Relaxed structures: P4/mmm TiAl(101) on R3c BiAlO3(11-20)

6 cells of TiAl(101) on 2 of BiAlO3(11-20), with [010] along [1-10-1]; the film is strained by +2.6% and −4.0% in the plane and +0.7% along its normal. The learned potential PET-MAD placed the film on the substrate, for up to three pairs of terminations. DFT then relaxed up to 6 Å on each side of the interface, with the rest of the substrate held and the rest of the film rigid, and the same atoms of each slab alone.

The strained slab of P4/mmm TiAl(101) alone (30 Al and 30 Ti atoms), relaxed in r2SCAN+rVV10:
60
Lattice="5.3878 0 0 0.1457 15.1867 0 0 0 23.04" pbc="T T F"
Al 1.015 2.927 6.805
Al 3.709 2.927 6.805
Al 1.063 7.989 6.806
Al 3.757 7.989 6.804
Al 1.112 13.052 6.805
Al 3.806 13.051 6.804
Ti 2.334 0.385 6.954
Ti 5.027 0.385 6.954
Ti 2.383 5.447 6.954
Ti 5.075 5.447 6.954
Ti 2.432 10.509 6.954
Ti 5.123 10.509 6.954
Ti 2.365 1.969 9.219
Ti 5.059 1.969 9.219
Al 1.041 4.484 9.197
Al 3.735 4.484 9.197
Ti 2.414 7.032 9.219
Ti 5.108 7.032 9.219
Al 1.09 9.547 9.196
Al 3.784 9.546 9.197
Ti 2.462 12.094 9.219
Ti 5.156 12.094 9.219
Al 1.138 14.609 9.197
Al 3.832 14.609 9.197
Al 1.022 1.001 11.518
Al 3.716 1.001 11.518
Ti 2.394 3.532 11.518
Ti 5.087 3.532 11.518
Al 1.071 6.063 11.518
Al 3.765 6.063 11.518
Ti 2.442 8.594 11.518
Ti 5.136 8.594 11.518
Al 1.119 11.125 11.518
Al 3.813 11.125 11.518
Ti 2.491 13.656 11.518
Ti 5.185 13.656 11.518
Ti 2.369 0.076 13.817
Ti 5.063 0.076 13.817
Al 1.049 2.606 13.847
Al 3.743 2.606 13.847
Ti 2.417 5.138 13.817
Ti 5.111 5.138 13.817
Al 1.098 7.668 13.847
Al 3.792 7.668 13.847
Ti 2.466 10.2 13.817
Ti 5.16 10.2 13.817
Al 1.147 12.73 13.847
Al 3.84 12.73 13.847
Ti 2.4 1.674 16.11
Ti 5.094 1.674 16.11
Ti 2.449 6.736 16.11
Ti 5.143 6.736 16.11
Ti 2.497 11.798 16.11
Ti 5.191 11.798 16.11
Al 1.073 4.187 16.228
Al 3.767 4.187 16.228
Al 1.122 9.249 16.228
Al 3.816 9.249 16.228
Al 1.17 14.311 16.228
Al 3.864 14.311 16.228

The interface (58 Al, 28 Bi, 84 O and 30 Ti atoms), relaxed in r2SCAN+rVV10:
200
Lattice="5.3878 0 0 0.1457 15.1867 0 0 0 43.2" pbc="T T F"
O 2.088 2.393 6.861
O 2.161 9.986 6.861
O 1.519 5.845 7.042
O 1.592 13.439 7.042
O 3.318 0.109 7.716
Bi 0.89 3.89 7.651
O 3.391 7.702 7.716
Bi 0.962 11.484 7.651
Bi 0.171 0.002 8.099
Bi 0.243 7.596 8.099
Al 3.016 1.836 8.247
Al 3.089 9.429 8.247
Al 2.897 6.042 8.297
Al 2.97 13.635 8.297
O 2.832 4.226 8.562
O 2.904 11.819 8.562
O 4.528 1.928 9.241
O 4.601 9.522 9.241
O 4.516 6.167 9.364
O 4.589 13.76 9.364
O 1.822 1.906 9.615
O 1.698 6.447 9.57
O 1.895 9.5 9.615
O 1.771 14.04 9.57
O 0.555 4.067 10.559
O 0.628 11.661 10.559
Al 0.255 2.152 10.731
Al 0.328 9.745 10.731
Al 0.34 5.932 10.815
Al 0.413 13.526 10.815
Bi 2.764 3.925 10.863
Bi 2.837 11.519 10.863
Bi 2.682 0.223 11
Bi 2.755 7.816 11
O 0.401 0.295 11.166
O 0.474 7.888 11.166
O 4.4 2.397 12.107
O 1.914 5.855 12.054
O 4.472 9.991 12.107
O 1.987 13.449 12.054
O 1.726 2.326 12.206
O 1.799 9.92 12.206
O 4.619 5.865 12.333
O 4.691 13.458 12.333
O 3.153 0.262 13.308
O 3.225 7.855 13.308
Bi 0.063 0.044 13.522
Al 3.023 2.116 13.522
Bi 0.099 3.841 13.522
Al 3.06 5.913 13.522
Bi 0.136 7.637 13.522
Al 3.096 9.71 13.522
Bi 0.172 11.434 13.522
Al 3.133 13.506 13.522
O 3.189 4.058 13.736
O 3.262 11.652 13.736
O 4.582 2.068 14.71
O 4.655 9.661 14.71
O 1.712 6.168 14.795
O 1.785 13.762 14.795
O 4.406 6.168 14.924
O 4.479 13.762 14.924
O 1.888 2.068 15.009
O 1.961 9.661 15.009
O 0.495 4.058 15.983
O 0.568 11.652 15.983
Bi 2.757 0.044 16.197
Al 0.33 2.116 16.197
Bi 2.793 3.841 16.197
Al 0.366 5.913 16.197
Bi 2.829 7.637 16.197
Al 0.402 9.71 16.197
Bi 2.866 11.434 16.197
Al 0.439 13.506 16.197
O 0.459 0.262 16.411
O 0.532 7.855 16.411
O 1.925 5.865 17.386
O 1.997 13.458 17.386
O 4.37 2.372 17.47
O 4.442 9.965 17.47
O 1.676 2.372 17.6
O 1.748 9.965 17.6
O 4.619 5.865 17.684
O 4.691 13.458 17.684
O 3.153 0.262 18.659
O 3.225 7.855 18.659
Bi 0.063 0.044 18.873
Al 3.023 2.116 18.873
Bi 0.099 3.841 18.873
Al 3.06 5.913 18.873
Bi 0.136 7.637 18.873
Al 3.096 9.71 18.873
Bi 0.172 11.434 18.873
Al 3.133 13.506 18.873
O 3.189 4.058 19.087
O 3.262 11.652 19.087
O 4.674 9.679 20.039
O 4.561 2.078 20.065
O 1.771 6.062 20.198
O 4.437 6.135 20.238
O 1.802 13.763 20.17
O 1.859 2.075 20.317
O 4.481 13.775 20.251
O 1.991 9.699 20.369
O 0.48 4.036 21.35
O 0.526 11.672 21.314
Bi 2.746 0.098 21.43
Bi 2.686 3.959 21.448
Bi 2.743 7.687 21.544
Bi 2.837 11.394 21.518
O 0.433 0.259 21.641
Al 0.293 2.158 21.564
Al 0.262 5.942 21.635
O 0.523 7.868 21.629
Al 0.305 9.733 21.642
Al 0.388 13.485 21.577
O 1.78 5.878 22.773
O 4.261 9.938 22.753
O 1.712 2.136 22.896
O 4.404 2.066 22.905
O 1.665 9.951 22.939
O 1.896 13.644 22.88
O 4.454 5.87 23.001
O 4.572 13.648 23.011
Bi 0.162 0.288 23.915
Al 2.993 5.86 24.049
O 3.256 7.863 24.015
Al 3.002 2.189 24.107
Al 3.007 9.724 24.066
Al 3.135 13.527 24.167
O 3.45 0.296 24.443
O 3.132 4.031 24.426
Bi 5.407 7.666 24.544
O 3.239 11.646 24.62
Bi 0.242 11.61 24.745
Bi 0.141 3.994 24.826
O 2.168 1.753 25.788
O 2.377 6.288 25.788
O 2.326 14.056 25.831
O 2.378 9.407 25.865
Ti 3.52 0.341 26.551
Al 2.396 7.859 26.907
Ti 3.702 10.522 26.928
Ti 0.972 0.392 26.992
Ti 3.607 5.375 27.074
Ti 0.92 5.493 27.098
Ti 1.005 10.427 27.147
Al 4.913 2.843 27.243
Al 2.19 2.946 27.165
Al 2.313 12.855 27.159
Al 5.051 13.022 27.177
Al 5.021 7.968 27.287
Al 2.383 14.618 29.327
Al 5.067 14.641 29.324
Ti 0.892 1.948 29.442
Ti 3.565 1.923 29.361
Al 2.278 4.498 29.404
Al 4.979 4.495 29.396
Ti 3.652 7.034 29.357
Ti 1 7.074 29.386
Al 2.357 9.569 29.396
Al 5.034 9.579 29.412
Ti 0.995 12.133 29.436
Ti 3.694 12.074 29.363
Al 2.267 1.018 31.707
Al 4.961 1.018 31.707
Ti 0.945 3.549 31.707
Ti 3.639 3.549 31.707
Al 2.316 6.08 31.707
Al 5.01 6.08 31.707
Ti 0.993 8.611 31.707
Ti 3.687 8.611 31.707
Al 2.364 11.142 31.707
Al 5.058 11.142 31.707
Ti 1.042 13.673 31.707
Ti 3.736 13.673 31.707
Ti 0.92 0.093 34.006
Ti 3.614 0.093 34.006
Al 2.294 2.623 34.035
Al 4.988 2.623 34.035
Ti 0.969 5.155 34.006
Ti 3.662 5.155 34.006
Al 2.343 7.685 34.035
Al 5.037 7.685 34.035
Ti 1.017 10.217 34.006
Ti 3.711 10.217 34.006
Al 2.392 12.747 34.035
Al 5.085 12.747 34.035
Ti 0.951 1.691 36.299
Ti 3.645 1.691 36.299
Ti 1 6.753 36.299
Ti 3.694 6.753 36.299
Ti 1.048 11.815 36.299
Ti 3.742 11.815 36.299
Al 2.318 4.204 36.417
Al 5.012 4.204 36.417
Al 2.367 9.266 36.417
Al 5.061 9.266 36.417
Al 2.415 14.328 36.417
Al 5.109 14.328 36.417

The interface (58 Al, 28 Bi, 84 O and 30 Ti atoms), relaxed in r2SCAN+rVV10:
200
Lattice="5.3878 0 0 0.1457 15.1867 0 0 0 43.2" pbc="T T F"
O 4.513 5.861 6.715
O 4.586 13.454 6.715
O 1.227 2.212 6.871
O 1.3 9.806 6.871
Bi 5.332 0.047 7.617
O 3.182 0.384 7.587
Bi 5.405 7.64 7.617
O 3.254 7.977 7.587
Bi 0.197 3.829 7.835
Bi 0.27 11.422 7.835
Al 2.711 2.104 7.91
O 3.005 3.985 7.931
Al 2.784 9.697 7.91
O 3.078 11.578 7.931
Al 3.206 5.832 7.956
Al 3.279 13.426 7.956
O 4.566 2.132 8.95
O 1.723 6.189 8.996
O 4.638 9.725 8.95
O 1.796 13.782 8.996
O 4.385 6.183 9.314
O 4.458 13.777 9.314
O 1.884 2.035 9.496
O 1.957 9.628 9.496
O 0.515 4.073 10.263
O 0.588 11.667 10.263
Bi 2.764 0.033 10.51
Al 0.294 2.102 10.501
Al 0.363 5.932 10.512
Bi 2.837 7.627 10.51
Al 0.367 9.695 10.501
Al 0.436 13.525 10.512
Bi 2.787 3.825 10.581
Bi 2.86 11.419 10.581
O 0.445 0.254 10.759
O 0.518 7.848 10.759
O 1.926 5.852 11.69
O 1.999 13.445 11.69
O 4.35 2.374 11.779
O 4.423 9.967 11.779
O 1.647 2.416 11.977
O 4.619 5.865 12.016
O 1.72 10.009 11.977
O 4.691 13.458 12.016
O 3.153 0.262 12.991
O 3.225 7.855 12.991
Bi 0.063 0.044 13.204
Al 3.023 2.116 13.204
Bi 0.099 3.841 13.204
Al 3.06 5.913 13.204
Bi 0.136 7.637 13.204
Al 3.096 9.71 13.204
Bi 0.172 11.434 13.204
Al 3.133 13.506 13.204
O 3.189 4.058 13.418
O 3.262 11.652 13.418
O 4.582 2.068 14.393
O 4.655 9.661 14.393
O 1.712 6.168 14.478
O 1.785 13.762 14.478
O 4.406 6.168 14.607
O 4.479 13.762 14.607
O 1.888 2.068 14.691
O 1.961 9.661 14.691
O 0.495 4.058 15.666
O 0.568 11.652 15.666
Bi 2.757 0.044 15.88
Al 0.33 2.116 15.88
Bi 2.793 3.841 15.88
Al 0.366 5.913 15.88
Bi 2.829 7.637 15.88
Al 0.402 9.71 15.88
Bi 2.866 11.434 15.88
Al 0.439 13.506 15.88
O 0.459 0.262 16.094
O 0.532 7.855 16.094
O 1.925 5.865 17.069
O 1.997 13.458 17.069
O 4.37 2.372 17.153
O 4.442 9.965 17.153
O 1.676 2.372 17.283
O 1.748 9.965 17.283
O 4.619 5.865 17.367
O 4.691 13.458 17.367
O 3.153 0.262 18.342
O 3.225 7.855 18.342
Bi 0.063 0.044 18.556
Al 3.023 2.116 18.556
Bi 0.099 3.841 18.556
Al 3.06 5.913 18.556
Bi 0.136 7.637 18.556
Al 3.096 9.71 18.556
Bi 0.172 11.434 18.556
Al 3.133 13.506 18.556
O 3.189 4.058 18.77
O 3.262 11.652 18.77
O 4.531 2.018 19.73
O 4.695 9.655 19.758
O 4.505 6.134 19.864
O 1.815 13.757 19.869
O 4.484 13.792 19.926
O 1.826 2.037 19.964
O 1.861 5.978 19.986
O 2.002 9.717 20.084
Bi 2.767 0.19 20.974
O 0.39 3.99 20.955
Bi 2.665 4.141 21.143
O 0.478 11.719 21.086
Al 0.307 2.158 21.179
O 0.473 0.287 21.312
Bi 2.76 7.678 21.26
Bi 2.743 11.367 21.276
Al 0.38 13.55 21.254
Al 0.172 5.912 21.379
O 0.551 7.814 21.371
Al 0.234 9.693 21.446
O 4.128 5.765 22.445
O 4.143 9.846 22.515
O 4.462 1.97 22.571
O 1.689 2.082 22.645
O 1.531 5.534 22.595
O 1.868 13.824 22.639
O 1.591 10.036 22.697
O 4.564 13.9 22.673
Bi 0.318 0.376 23.567
Al 3.111 2.231 23.648
O 2.741 7.627 23.572
Al 2.884 9.347 23.684
Al 2.873 5.802 23.752
Al 3.204 13.896 23.773
O 3.264 3.921 24.141
O 3.172 0.487 24.418
Bi 0.148 4.327 24.672
O 3.148 12.473 24.811
Bi 5.407 7.671 24.891
Bi 0.399 12.153 24.992
O 2.7 9.616 25.442
O 2.428 5.913 25.543
O 4.748 1.954 26.004
Ti 3.182 11.263 26.243
O 1.754 14.973 26.323
Ti 3.231 0.817 26.524
Ti 0.793 5.965 27.027
Al 2.012 8.684 26.988
Ti 3.461 6.001 27.079
Ti 0.5 1.012 27.295
Al 1.973 3.341 27.285
Al 4.662 3.405 27.29
Al 1.906 13.483 27.348
Al 4.726 8.599 27.359
Al 4.626 13.602 27.351
Ti 0.501 11.164 27.468
Al 2.017 5.03 29.448
Ti 3.313 12.595 29.444
Al 4.568 0.001 29.507
Ti 3.296 2.452 29.49
Al 4.711 5.066 29.504
Ti 0.665 7.604 29.51
Ti 3.339 7.553 29.495
Al 2.014 10.114 29.465
Ti 0.601 2.536 29.611
Al 4.673 10.12 29.609
Ti 0.621 12.748 29.637
Al 2.047 15.171 29.579
Al 1.945 1.574 31.855
Al 4.639 1.574 31.855
Ti 0.622 4.105 31.855
Ti 3.316 4.105 31.855
Al 1.993 6.636 31.855
Al 4.687 6.636 31.855
Ti 0.671 9.167 31.855
Ti 3.364 9.167 31.855
Al 2.042 11.698 31.855
Al 4.736 11.698 31.855
Ti 0.719 14.229 31.855
Ti 3.413 14.229 31.855
Ti 0.597 0.649 34.154
Ti 3.291 0.649 34.154
Al 1.972 3.179 34.184
Al 4.666 3.179 34.184
Ti 0.646 5.712 34.154
Ti 3.34 5.712 34.154
Al 2.02 8.241 34.184
Al 4.714 8.241 34.184
Ti 0.694 10.774 34.154
Ti 3.388 10.774 34.154
Al 2.069 13.303 34.184
Al 4.763 13.303 34.184
Ti 0.629 2.247 36.447
Ti 3.322 2.247 36.447
Ti 0.677 7.309 36.447
Ti 3.371 7.309 36.447
Ti 0.726 12.372 36.447
Ti 3.42 12.372 36.447
Al 1.995 4.76 36.565
Al 4.689 4.76 36.565
Al 2.044 9.822 36.565
Al 4.738 9.822 36.565
Al 2.093 14.884 36.565
Al 4.787 14.884 36.565
